Relaxed structures from a DFT study of an adlayer of C2H4 on Ir(111)

They can include metastable forms and reference structures, such as a clean host or a free molecule. Learned potentials proposed many of the starting structures, and made any amorphous part.

A slab (C6H12Ir96), relaxed in rev-vdW-DF2 with the first 64 atoms held:
114
Lattice="10.9144 0 0 -5.4572 9.4522 0 0 0 27.5" pbc="T T F"
Ir 1.364 0.788 6
Ir 4.093 0.788 6
Ir 6.822 0.788 6
Ir 9.55 0.788 6
Ir 0 3.151 6
Ir 2.729 3.151 6
Ir 5.457 3.151 6
Ir 8.186 3.151 6
Ir -1.364 5.514 6
Ir 1.364 5.514 6
Ir 4.093 5.514 6
Ir 6.822 5.514 6
Ir -2.729 7.877 6
Ir 0 7.877 6
Ir 2.729 7.877 6
Ir 5.457 7.877 6
Ir 0 0 8.228
Ir 2.729 0 8.228
Ir 5.457 0 8.228
Ir 8.186 0 8.228
Ir -1.364 2.363 8.228
Ir 1.364 2.363 8.228
Ir 4.093 2.363 8.228
Ir 6.822 2.363 8.228
Ir -2.729 4.726 8.228
Ir 0 4.726 8.228
Ir 2.729 4.726 8.228
Ir 5.457 4.726 8.228
Ir -4.093 7.089 8.228
Ir -1.364 7.089 8.228
Ir 1.364 7.089 8.228
Ir 4.093 7.089 8.228
Ir 0 1.575 10.456
Ir 2.729 1.575 10.456
Ir 5.457 1.575 10.456
Ir 8.186 1.575 10.456
Ir -1.364 3.938 10.456
Ir 1.364 3.938 10.456
Ir 4.093 3.938 10.456
Ir 6.822 3.938 10.456
Ir -2.729 6.301 10.456
Ir 0 6.301 10.456
Ir 2.729 6.301 10.456
Ir 5.457 6.301 10.456
Ir -4.093 8.665 10.456
Ir -1.364 8.665 10.456
Ir 1.364 8.665 10.456
Ir 4.093 8.665 10.456
Ir 1.364 0.788 12.684
Ir 4.093 0.788 12.684
Ir 6.822 0.788 12.684
Ir 9.55 0.788 12.684
Ir 0 3.151 12.684
Ir 2.729 3.151 12.684
Ir 5.457 3.151 12.684
Ir 8.186 3.151 12.684
Ir -1.364 5.514 12.684
Ir 1.364 5.514 12.684
Ir 4.093 5.514 12.684
Ir 6.822 5.514 12.684
Ir -2.729 7.877 12.684
Ir 0 7.877 12.684
Ir 2.729 7.877 12.684
Ir 5.457 7.877 12.684
Ir 5.478 0.012 14.906
Ir 8.195 0.007 14.933
Ir 1.361 2.352 14.9
Ir 4.116 2.361 14.904
Ir 6.834 2.357 14.923
Ir 9.545 2.358 14.93
Ir -2.71 4.713 14.902
Ir -0.002 4.719 14.912
Ir 2.736 4.723 14.886
Ir 5.467 4.732 14.903
Ir -1.347 7.078 14.905
Ir 1.364 7.085 14.901
Ir 4.095 7.095 14.914
Ir 6.812 7.08 14.903
Ir -2.721 9.443 14.893
Ir 5.44 9.441 14.904
Ir 0.025 1.565 17.072
Ir 2.744 1.564 17.076
Ir 1.408 3.902 17.06
Ir 4.101 3.939 17.063
Ir 6.825 3.972 17.059
Ir -2.739 6.319 17.057
Ir 2.711 6.266 17.051
Ir 1.36 8.62 17.058
Ir -4.055 8.683 17.055
Ir -1.355 8.662 17.07
Ir 5.471 1.564 17.188
Ir 8.182 1.567 17.192
Ir -1.356 3.953 17.167
Ir -0.001 6.289 17.197
Ir 5.464 6.303 17.194
Ir 4.115 8.644 17.18
C 6.074 1.569 19.245
C 7.572 1.562 19.248
C -1.052 4.449 19.235
C 4.397 8.114 19.24
C -0.282 5.734 19.251
C 5.182 6.838 19.251
H 5.619 0.673 19.689
H 8.011 0.658 19.691
H 5.63 2.48 19.669
H 8.02 2.461 19.691
H -0.51 3.597 19.667
H -2.059 4.535 19.67
H 0.727 5.644 19.677
H 4.651 5.987 19.701
H -0.823 6.576 19.705
H 6.189 6.94 19.68
H 3.383 8.005 19.653
H 4.917 8.967 19.697

A slab (C6H12Ir96), relaxed in rev-vdW-DF2 with the first 64 atoms held:
114
Lattice="10.9144 0 0 -5.4572 9.4522 0 0 0 27.5" pbc="T T F"
Ir 1.364 0.788 6
Ir 4.093 0.788 6
Ir 6.822 0.788 6
Ir 9.55 0.788 6
Ir 0 3.151 6
Ir 2.729 3.151 6
Ir 5.457 3.151 6
Ir 8.186 3.151 6
Ir -1.364 5.514 6
Ir 1.364 5.514 6
Ir 4.093 5.514 6
Ir 6.822 5.514 6
Ir -2.729 7.877 6
Ir 0 7.877 6
Ir 2.729 7.877 6
Ir 5.457 7.877 6
Ir 0 0 8.228
Ir 2.729 0 8.228
Ir 5.457 0 8.228
Ir 8.186 0 8.228
Ir -1.364 2.363 8.228
Ir 1.364 2.363 8.228
Ir 4.093 2.363 8.228
Ir 6.822 2.363 8.228
Ir -2.729 4.726 8.228
Ir 0 4.726 8.228
Ir 2.729 4.726 8.228
Ir 5.457 4.726 8.228
Ir -4.093 7.089 8.228
Ir -1.364 7.089 8.228
Ir 1.364 7.089 8.228
Ir 4.093 7.089 8.228
Ir 0 1.575 10.456
Ir 2.729 1.575 10.456
Ir 5.457 1.575 10.456
Ir 8.186 1.575 10.456
Ir -1.364 3.938 10.456
Ir 1.364 3.938 10.456
Ir 4.093 3.938 10.456
Ir 6.822 3.938 10.456
Ir -2.729 6.301 10.456
Ir 0 6.301 10.456
Ir 2.729 6.301 10.456
Ir 5.457 6.301 10.456
Ir -4.093 8.665 10.456
Ir -1.364 8.665 10.456
Ir 1.364 8.665 10.456
Ir 4.093 8.665 10.456
Ir 1.364 0.788 12.684
Ir 4.093 0.788 12.684
Ir 6.822 0.788 12.684
Ir 9.55 0.788 12.684
Ir 0 3.151 12.684
Ir 2.729 3.151 12.684
Ir 5.457 3.151 12.684
Ir 8.186 3.151 12.684
Ir -1.364 5.514 12.684
Ir 1.364 5.514 12.684
Ir 4.093 5.514 12.684
Ir 6.822 5.514 12.684
Ir -2.729 7.877 12.684
Ir 0 7.877 12.684
Ir 2.729 7.877 12.684
Ir 5.457 7.877 12.684
Ir 8.189 0.007 14.906
Ir -1.359 2.368 14.912
Ir 1.378 2.36 14.903
Ir 4.092 2.352 14.906
Ir 6.837 2.356 14.903
Ir -2.709 4.719 14.902
Ir 0.003 4.717 14.917
Ir 2.735 4.737 14.905
Ir 5.461 4.735 14.907
Ir -1.358 7.091 14.914
Ir 1.374 7.086 14.914
Ir 4.09 7.083 14.911
Ir 6.821 7.076 14.903
Ir -5.452 9.447 14.886
Ir -2.718 9.444 14.913
Ir -0.008 9.439 14.904
Ir 0.044 1.551 17.056
Ir 5.495 1.577 17.053
Ir 1.38 3.927 17.068
Ir 4.098 3.905 17.054
Ir 6.809 3.949 17.058
Ir -2.722 6.297 17.067
Ir 0.01 6.295 17.08
Ir -4.121 8.643 17.054
Ir 1.374 8.666 17.073
Ir 4.101 8.693 17.052
Ir 2.75 1.56 17.204
Ir 8.202 1.585 17.192
Ir -1.365 3.936 17.189
Ir 2.739 6.291 17.193
Ir 5.454 6.293 17.203
Ir -1.353 8.661 17.191
C -1.642 3.403 19.25
C 3.065 1.021 19.255
C 8.519 2.108 19.251
C 3.344 6.292 19.252
C 4.842 6.288 19.256
C -1.645 9.174 19.253
H 2.058 0.952 19.689
H 9.079 1.267 19.684
H 3.623 1.857 19.699
H 7.515 2.176 19.693
H -0.63 3.331 19.672
H -2.191 4.242 19.698
H 2.892 5.394 19.695
H 5.285 5.383 19.695
H 2.899 7.201 19.679
H 5.289 7.191 19.696
H -2.207 8.334 19.684
H -0.64 9.235 19.692

A slab (C8H16Ir96), relaxed in rev-vdW-DF2 with the first 64 atoms held:
120
Lattice="10.9144 0 0 -5.4572 9.4522 0 0 0 27.5" pbc="T T F"
Ir 1.364 0.788 6
Ir 4.093 0.788 6
Ir 6.822 0.788 6
Ir 9.55 0.788 6
Ir 0 3.151 6
Ir 2.729 3.151 6
Ir 5.457 3.151 6
Ir 8.186 3.151 6
Ir -1.364 5.514 6
Ir 1.364 5.514 6
Ir 4.093 5.514 6
Ir 6.822 5.514 6
Ir -2.729 7.877 6
Ir 0 7.877 6
Ir 2.729 7.877 6
Ir 5.457 7.877 6
Ir 0 0 8.228
Ir 2.729 0 8.228
Ir 5.457 0 8.228
Ir 8.186 0 8.228
Ir -1.364 2.363 8.228
Ir 1.364 2.363 8.228
Ir 4.093 2.363 8.228
Ir 6.822 2.363 8.228
Ir -2.729 4.726 8.228
Ir 0 4.726 8.228
Ir 2.729 4.726 8.228
Ir 5.457 4.726 8.228
Ir -4.093 7.089 8.228
Ir -1.364 7.089 8.228
Ir 1.364 7.089 8.228
Ir 4.093 7.089 8.228
Ir 0 1.575 10.456
Ir 2.729 1.575 10.456
Ir 5.457 1.575 10.456
Ir 8.186 1.575 10.456
Ir -1.364 3.938 10.456
Ir 1.364 3.938 10.456
Ir 4.093 3.938 10.456
Ir 6.822 3.938 10.456
Ir -2.729 6.301 10.456
Ir 0 6.301 10.456
Ir 2.729 6.301 10.456
Ir 5.457 6.301 10.456
Ir -4.093 8.665 10.456
Ir -1.364 8.665 10.456
Ir 1.364 8.665 10.456
Ir 4.093 8.665 10.456
Ir 1.364 0.788 12.684
Ir 4.093 0.788 12.684
Ir 6.822 0.788 12.684
Ir 9.55 0.788 12.684
Ir 0 3.151 12.684
Ir 2.729 3.151 12.684
Ir 5.457 3.151 12.684
Ir 8.186 3.151 12.684
Ir -1.364 5.514 12.684
Ir 1.364 5.514 12.684
Ir 4.093 5.514 12.684
Ir 6.822 5.514 12.684
Ir -2.729 7.877 12.684
Ir 0 7.877 12.684
Ir 2.729 7.877 12.684
Ir 5.457 7.877 12.684
Ir 4.088 2.345 14.897
Ir -1.351 2.377 14.897
Ir 1.37 2.364 14.919
Ir 6.825 2.37 14.897
Ir 0.004 4.724 14.921
Ir 2.724 4.72 14.897
Ir 5.461 4.723 14.921
Ir 8.188 4.721 14.919
Ir -1.361 7.096 14.897
Ir 1.378 7.103 14.897
Ir 4.099 7.09 14.919
Ir 6.816 7.071 14.897
Ir -2.725 9.449 14.921
Ir 0.002 9.447 14.919
Ir 5.453 9.446 14.897
Ir 2.733 9.45 14.921
Ir -0.005 1.536 17.046
Ir 5.489 1.599 17.046
Ir -2.697 6.326 17.046
Ir 2.723 6.262 17.046
Ir 8.198 1.612 17.052
Ir 4.067 3.91 17.052
Ir 0.012 6.338 17.052
Ir -4.118 8.636 17.052
Ir 2.746 1.551 17.179
Ir -1.335 3.935 17.179
Ir 1.367 3.933 17.198
Ir 6.828 3.939 17.198
Ir 5.475 6.278 17.179
Ir -1.358 8.665 17.198
Ir 1.394 8.661 17.179
Ir 4.096 8.659 17.198
C 3.017 1.025 19.238
C 0.756 3.934 19.249
C -0.744 3.964 19.238
C 6.521 4.467 19.249
C 5.745 5.75 19.238
C 1.985 8.691 19.238
C 3.484 8.66 19.249
C -1.665 9.194 19.249
H 9.4 0.105 19.69
H 7.021 0.167 19.651
H 2.002 0.925 19.65
H 3.542 1.872 19.703
H 1.18 3.028 19.7
H -1.215 3.086 19.703
H 5.973 3.621 19.69
H 7.518 4.553 19.7
H 1.214 4.831 19.69
H -1.165 4.893 19.65
H 4.73 5.651 19.65
H 6.27 6.597 19.704
H 1.514 7.812 19.703
H 3.908 7.753 19.699
H -2.212 8.348 19.69
H -0.668 9.28 19.7

A slab (C8H16Ir96), relaxed in rev-vdW-DF2 with the first 64 atoms held:
120
Lattice="10.9144 0 0 -5.4572 9.4522 0 0 0 27.5" pbc="T T F"
Ir 1.364 0.788 6
Ir 4.093 0.788 6
Ir 6.822 0.788 6
Ir 9.55 0.788 6
Ir 0 3.151 6
Ir 2.729 3.151 6
Ir 5.457 3.151 6
Ir 8.186 3.151 6
Ir -1.364 5.514 6
Ir 1.364 5.514 6
Ir 4.093 5.514 6
Ir 6.822 5.514 6
Ir -2.729 7.877 6
Ir 0 7.877 6
Ir 2.729 7.877 6
Ir 5.457 7.877 6
Ir 0 0 8.228
Ir 2.729 0 8.228
Ir 5.457 0 8.228
Ir 8.186 0 8.228
Ir -1.364 2.363 8.228
Ir 1.364 2.363 8.228
Ir 4.093 2.363 8.228
Ir 6.822 2.363 8.228
Ir -2.729 4.726 8.228
Ir 0 4.726 8.228
Ir 2.729 4.726 8.228
Ir 5.457 4.726 8.228
Ir -4.093 7.089 8.228
Ir -1.364 7.089 8.228
Ir 1.364 7.089 8.228
Ir 4.093 7.089 8.228
Ir 0 1.575 10.456
Ir 2.729 1.575 10.456
Ir 5.457 1.575 10.456
Ir 8.186 1.575 10.456
Ir -1.364 3.938 10.456
Ir 1.364 3.938 10.456
Ir 4.093 3.938 10.456
Ir 6.822 3.938 10.456
Ir -2.729 6.301 10.456
Ir 0 6.301 10.456
Ir 2.729 6.301 10.456
Ir 5.457 6.301 10.456
Ir -4.093 8.665 10.456
Ir -1.364 8.665 10.456
Ir 1.364 8.665 10.456
Ir 4.093 8.665 10.456
Ir 1.364 0.788 12.684
Ir 4.093 0.788 12.684
Ir 6.822 0.788 12.684
Ir 9.55 0.788 12.684
Ir 0 3.151 12.684
Ir 2.729 3.151 12.684
Ir 5.457 3.151 12.684
Ir 8.186 3.151 12.684
Ir -1.364 5.514 12.684
Ir 1.364 5.514 12.684
Ir 4.093 5.514 12.684
Ir 6.822 5.514 12.684
Ir -2.729 7.877 12.684
Ir 0 7.877 12.684
Ir 2.729 7.877 12.684
Ir 5.457 7.877 12.684
Ir -1.356 2.37 14.899
Ir 1.368 2.371 14.897
Ir 4.101 2.37 14.898
Ir 6.825 2.371 14.897
Ir -2.723 4.722 14.917
Ir 0.007 4.725 14.922
Ir 2.734 4.722 14.917
Ir 5.464 4.725 14.922
Ir -4.085 7.096 14.898
Ir -1.361 7.097 14.897
Ir 1.373 7.096 14.899
Ir 4.097 7.097 14.897
Ir -5.452 9.448 14.917
Ir 0.005 9.448 14.917
Ir -2.722 9.451 14.922
Ir 2.735 9.451 14.922
Ir 0.008 1.552 17.046
Ir 5.466 1.552 17.046
Ir -2.72 6.278 17.046
Ir 2.737 6.278 17.046
Ir 2.733 1.603 17.054
Ir 8.19 1.603 17.054
Ir 0.005 6.329 17.054
Ir 5.462 6.329 17.054
Ir -1.337 3.925 17.189
Ir 1.359 3.926 17.188
Ir 4.12 3.925 17.189
Ir 6.816 3.926 17.188
Ir -4.066 8.651 17.189
Ir -1.37 8.652 17.188
Ir 1.391 8.651 17.189
Ir 4.088 8.652 17.188
C -0.735 3.933 19.248
C 0.767 3.942 19.25
C 4.723 3.932 19.248
C 6.224 3.943 19.25
C -3.463 8.659 19.248
C -1.962 8.669 19.25
C 1.994 8.659 19.248
C 3.495 8.668 19.25
H 1.542 0.113 19.679
H 3.935 0.129 19.678
H 7 0.113 19.679
H 9.393 0.128 19.678
H -1.176 3.034 19.701
H 1.218 3.049 19.705
H 4.282 3.032 19.701
H 6.676 3.05 19.705
H -1.185 4.84 19.679
H 4.27 4.838 19.679
H 1.208 4.854 19.678
H 6.664 4.856 19.678
H -3.904 7.759 19.701
H -1.51 7.776 19.705
H 1.552 7.76 19.701
H 3.946 7.775 19.705

A slab (C8H16Ir96), relaxed in rev-vdW-DF2 with the first 64 atoms held:
120
Lattice="10.9144 0 0 -5.4572 9.4522 0 0 0 27.5" pbc="T T F"
Ir 1.364 0.788 6
Ir 4.093 0.788 6
Ir 6.822 0.788 6
Ir 9.55 0.788 6
Ir 0 3.151 6
Ir 2.729 3.151 6
Ir 5.457 3.151 6
Ir 8.186 3.151 6
Ir -1.364 5.514 6
Ir 1.364 5.514 6
Ir 4.093 5.514 6
Ir 6.822 5.514 6
Ir -2.729 7.877 6
Ir 0 7.877 6
Ir 2.729 7.877 6
Ir 5.457 7.877 6
Ir 0 0 8.228
Ir 2.729 0 8.228
Ir 5.457 0 8.228
Ir 8.186 0 8.228
Ir -1.364 2.363 8.228
Ir 1.364 2.363 8.228
Ir 4.093 2.363 8.228
Ir 6.822 2.363 8.228
Ir -2.729 4.726 8.228
Ir 0 4.726 8.228
Ir 2.729 4.726 8.228
Ir 5.457 4.726 8.228
Ir -4.093 7.089 8.228
Ir -1.364 7.089 8.228
Ir 1.364 7.089 8.228
Ir 4.093 7.089 8.228
Ir 0 1.575 10.456
Ir 2.729 1.575 10.456
Ir 5.457 1.575 10.456
Ir 8.186 1.575 10.456
Ir -1.364 3.938 10.456
Ir 1.364 3.938 10.456
Ir 4.093 3.938 10.456
Ir 6.822 3.938 10.456
Ir -2.729 6.301 10.456
Ir 0 6.301 10.456
Ir 2.729 6.301 10.456
Ir 5.457 6.301 10.456
Ir -4.093 8.665 10.456
Ir -1.364 8.665 10.456
Ir 1.364 8.665 10.456
Ir 4.093 8.665 10.456
Ir 1.364 0.788 12.684
Ir 4.093 0.788 12.684
Ir 6.822 0.788 12.684
Ir 9.55 0.788 12.684
Ir 0 3.151 12.684
Ir 2.729 3.151 12.684
Ir 5.457 3.151 12.684
Ir 8.186 3.151 12.684
Ir -1.364 5.514 12.684
Ir 1.364 5.514 12.684
Ir 4.093 5.514 12.684
Ir 6.822 5.514 12.684
Ir -2.729 7.877 12.684
Ir 0 7.877 12.684
Ir 2.729 7.877 12.684
Ir 5.457 7.877 12.684
Ir 2.732 0.009 14.898
Ir 5.47 0.011 14.895
Ir 8.191 0.002 14.922
Ir 1.368 2.358 14.922
Ir 4.095 2.355 14.92
Ir 6.821 2.357 14.921
Ir 9.547 2.355 14.898
Ir -2.714 4.725 14.881
Ir 0.017 4.731 14.943
Ir 2.72 4.707 14.897
Ir 5.454 4.728 14.895
Ir -1.34 7.085 14.925
Ir 1.362 7.082 14.899
Ir 4.093 7.086 14.914
Ir 6.817 7.086 14.898
Ir 5.45 9.441 14.895
Ir 4.123 3.96 17.047
Ir 2.721 6.268 17.042
Ir 1.361 8.639 17.038
Ir -4.064 8.677 17.045
Ir -0.028 1.551 17.053
Ir -1.384 3.915 17.055
Ir 6.836 3.977 17.053
Ir -2.736 6.302 17.057
Ir -1.36 8.682 17.06
Ir 2.74 1.563 17.194
Ir 5.485 1.567 17.175
Ir 8.191 1.574 17.203
Ir 1.398 3.897 17.183
Ir 5.473 6.303 17.2
Ir 4.114 8.639 17.181
Ir -0.017 6.302 17.359
C 6.07 1.608 19.235
C 2.425 2.053 19.248
C 1.686 3.357 19.241
C 4.402 8.117 19.24
C 7.569 1.56 19.251
C 5.182 6.835 19.253
C -0.626 6.041 19.418
C 0.624 6.72 19.397
H 5.66 2.545 19.639
H 0.653 7.792 19.62
H 7.983 0.646 19.696
H 5.584 0.743 19.712
H 1.85 1.218 19.672
H 3.419 2.106 19.712
H 8.034 2.448 19.703
H 0.678 3.286 19.676
H 2.252 4.176 19.709
H -0.662 4.986 19.7
H 4.646 5.988 19.706
H 1.535 6.182 19.668
H -1.536 6.601 19.653
H 6.185 6.931 19.693
H 3.393 8.02 19.668
H 4.928 8.967 19.698

A slab (C8H16Ir96), relaxed in rev-vdW-DF2 with the first 64 atoms held:
120
Lattice="10.9144 0 0 -5.4572 9.4522 0 0 0 27.5" pbc="T T F"
Ir 1.364 0.788 6
Ir 4.093 0.788 6
Ir 6.822 0.788 6
Ir 9.55 0.788 6
Ir 0 3.151 6
Ir 2.729 3.151 6
Ir 5.457 3.151 6
Ir 8.186 3.151 6
Ir -1.364 5.514 6
Ir 1.364 5.514 6
Ir 4.093 5.514 6
Ir 6.822 5.514 6
Ir -2.729 7.877 6
Ir 0 7.877 6
Ir 2.729 7.877 6
Ir 5.457 7.877 6
Ir 0 0 8.228
Ir 2.729 0 8.228
Ir 5.457 0 8.228
Ir 8.186 0 8.228
Ir -1.364 2.363 8.228
Ir 1.364 2.363 8.228
Ir 4.093 2.363 8.228
Ir 6.822 2.363 8.228
Ir -2.729 4.726 8.228
Ir 0 4.726 8.228
Ir 2.729 4.726 8.228
Ir 5.457 4.726 8.228
Ir -4.093 7.089 8.228
Ir -1.364 7.089 8.228
Ir 1.364 7.089 8.228
Ir 4.093 7.089 8.228
Ir 0 1.575 10.456
Ir 2.729 1.575 10.456
Ir 5.457 1.575 10.456
Ir 8.186 1.575 10.456
Ir -1.364 3.938 10.456
Ir 1.364 3.938 10.456
Ir 4.093 3.938 10.456
Ir 6.822 3.938 10.456
Ir -2.729 6.301 10.456
Ir 0 6.301 10.456
Ir 2.729 6.301 10.456
Ir 5.457 6.301 10.456
Ir -4.093 8.665 10.456
Ir -1.364 8.665 10.456
Ir 1.364 8.665 10.456
Ir 4.093 8.665 10.456
Ir 1.364 0.788 12.684
Ir 4.093 0.788 12.684
Ir 6.822 0.788 12.684
Ir 9.55 0.788 12.684
Ir 0 3.151 12.684
Ir 2.729 3.151 12.684
Ir 5.457 3.151 12.684
Ir 8.186 3.151 12.684
Ir -1.364 5.514 12.684
Ir 1.364 5.514 12.684
Ir 4.093 5.514 12.684
Ir 6.822 5.514 12.684
Ir -2.729 7.877 12.684
Ir 0 7.877 12.684
Ir 2.729 7.877 12.684
Ir 5.457 7.877 12.684
Ir -1.356 2.371 14.897
Ir 1.368 2.371 14.897
Ir 4.101 2.371 14.897
Ir 6.825 2.371 14.897
Ir -2.722 4.724 14.915
Ir 0.006 4.723 14.924
Ir 2.735 4.724 14.915
Ir 5.463 4.723 14.924
Ir -4.089 7.097 14.897
Ir -1.356 7.097 14.897
Ir 1.368 7.097 14.897
Ir 4.101 7.097 14.897
Ir -5.452 9.449 14.924
Ir -2.722 9.45 14.915
Ir 0.005 9.449 14.924
Ir 2.735 9.45 14.915
Ir 2.734 1.577 17.037
Ir 8.191 1.577 17.037
Ir -2.723 6.303 17.037
Ir 2.734 6.303 17.037
Ir 0.006 1.579 17.061
Ir 5.464 1.579 17.061
Ir 0.006 6.305 17.061
Ir 5.464 6.305 17.061
Ir -1.364 3.926 17.189
Ir 1.386 3.925 17.19
Ir 4.093 3.926 17.189
Ir 6.843 3.925 17.19
Ir -4.071 8.651 17.19
Ir -1.364 8.652 17.189
Ir 1.386 8.651 17.19
Ir 4.093 8.652 17.189
C -1.963 3.949 19.249
C 1.993 3.947 19.248
C 3.495 3.948 19.25
C 7.45 3.947 19.248
C -3.464 8.674 19.248
C -1.963 8.673 19.25
C 1.993 8.673 19.248
C 3.495 8.674 19.25
H 1.548 0.133 19.675
H 3.941 0.13 19.679
H 7.005 0.131 19.675
H 9.397 0.132 19.678
H -1.516 3.053 19.706
H 1.547 3.052 19.705
H 3.94 3.052 19.706
H 7.005 3.051 19.705
H -1.518 4.859 19.678
H 1.548 4.858 19.675
H 3.94 4.857 19.678
H 7.004 4.856 19.675
H -3.911 7.779 19.706
H -1.518 7.776 19.705
H 1.547 7.778 19.705
H 3.94 7.778 19.706

A slab (C10H20Ir96), relaxed in rev-vdW-DF2 with the first 64 atoms held:
126
Lattice="10.9144 0 0 -5.4572 9.4522 0 0 0 27.5" pbc="T T F"
Ir 1.364 0.788 6
Ir 4.093 0.788 6
Ir 6.822 0.788 6
Ir 9.55 0.788 6
Ir 0 3.151 6
Ir 2.729 3.151 6
Ir 5.457 3.151 6
Ir 8.186 3.151 6
Ir -1.364 5.514 6
Ir 1.364 5.514 6
Ir 4.093 5.514 6
Ir 6.822 5.514 6
Ir -2.729 7.877 6
Ir 0 7.877 6
Ir 2.729 7.877 6
Ir 5.457 7.877 6
Ir 0 0 8.228
Ir 2.729 0 8.228
Ir 5.457 0 8.228
Ir 8.186 0 8.228
Ir -1.364 2.363 8.228
Ir 1.364 2.363 8.228
Ir 4.093 2.363 8.228
Ir 6.822 2.363 8.228
Ir -2.729 4.726 8.228
Ir 0 4.726 8.228
Ir 2.729 4.726 8.228
Ir 5.457 4.726 8.228
Ir -4.093 7.089 8.228
Ir -1.364 7.089 8.228
Ir 1.364 7.089 8.228
Ir 4.093 7.089 8.228
Ir 0 1.575 10.456
Ir 2.729 1.575 10.456
Ir 5.457 1.575 10.456
Ir 8.186 1.575 10.456
Ir -1.364 3.938 10.456
Ir 1.364 3.938 10.456
Ir 4.093 3.938 10.456
Ir 6.822 3.938 10.456
Ir -2.729 6.301 10.456
Ir 0 6.301 10.456
Ir 2.729 6.301 10.456
Ir 5.457 6.301 10.456
Ir -4.093 8.665 10.456
Ir -1.364 8.665 10.456
Ir 1.364 8.665 10.456
Ir 4.093 8.665 10.456
Ir 1.364 0.788 12.684
Ir 4.093 0.788 12.684
Ir 6.822 0.788 12.684
Ir 9.55 0.788 12.684
Ir 0 3.151 12.684
Ir 2.729 3.151 12.684
Ir 5.457 3.151 12.684
Ir 8.186 3.151 12.684
Ir -1.364 5.514 12.684
Ir 1.364 5.514 12.684
Ir 4.093 5.514 12.684
Ir 6.822 5.514 12.684
Ir -2.729 7.877 12.684
Ir 0 7.877 12.684
Ir 2.729 7.877 12.684
Ir 5.457 7.877 12.684
Ir 2.723 0.002 14.914
Ir 5.464 0.012 14.9
Ir 8.205 0.005 14.916
Ir 4.096 2.34 14.93
Ir 6.829 2.339 14.934
Ir -1.359 2.359 14.916
Ir 1.371 2.36 14.913
Ir -2.707 4.722 14.91
Ir 0.005 4.713 14.914
Ir 2.719 4.72 14.912
Ir 5.465 4.71 14.88
Ir -4.081 7.095 14.9
Ir -1.362 7.084 14.903
Ir 1.376 7.084 14.901
Ir 4.093 7.094 14.899
Ir 5.462 9.433 14.915
Ir 0.01 1.549 17.033
Ir 4.118 3.97 17.034
Ir 6.813 3.974 17.033
Ir 5.467 6.276 17.032
Ir -1.333 8.671 17.036
Ir 1.352 8.671 17.039
Ir 0.013 6.31 17.064
Ir 2.698 1.584 17.171
Ir 8.232 1.582 17.173
Ir -1.368 3.947 17.158
Ir 1.383 3.951 17.169
Ir -2.718 6.314 17.166
Ir 2.737 6.314 17.156
Ir -4.058 8.645 17.171
Ir 4.078 8.643 17.175
Ir 5.466 1.604 17.354
C 2.141 2.03 19.198
C 8.806 2.03 19.196
C -1.781 3.489 19.203
C 1.828 3.492 19.206
C -3.012 6.783 19.224
C 3.049 6.778 19.218
C -3.602 8.159 19.215
C 3.636 8.156 19.218
C 5.478 0.895 19.401
C 5.472 2.32 19.393
H 1.269 1.415 19.466
H 9.672 1.406 19.465
H 2.672 4.114 19.536
H 8.299 4.118 19.54
H 6.382 2.868 19.643
H 3.733 6.017 19.62
H 7.221 6.021 19.631
H -2.913 8.925 19.593
H 2.943 8.918 19.597
H 4.568 0.35 19.662
H 6.395 0.358 19.658
H 4.561 2.861 19.654
H -2.024 6.714 19.704
H 2.062 6.703 19.699
H -4.561 8.236 19.748
H 2.989 1.729 19.831
H 7.956 1.739 19.832
H -0.877 3.758 19.769
H 0.932 3.772 19.78
H 4.592 8.233 19.755
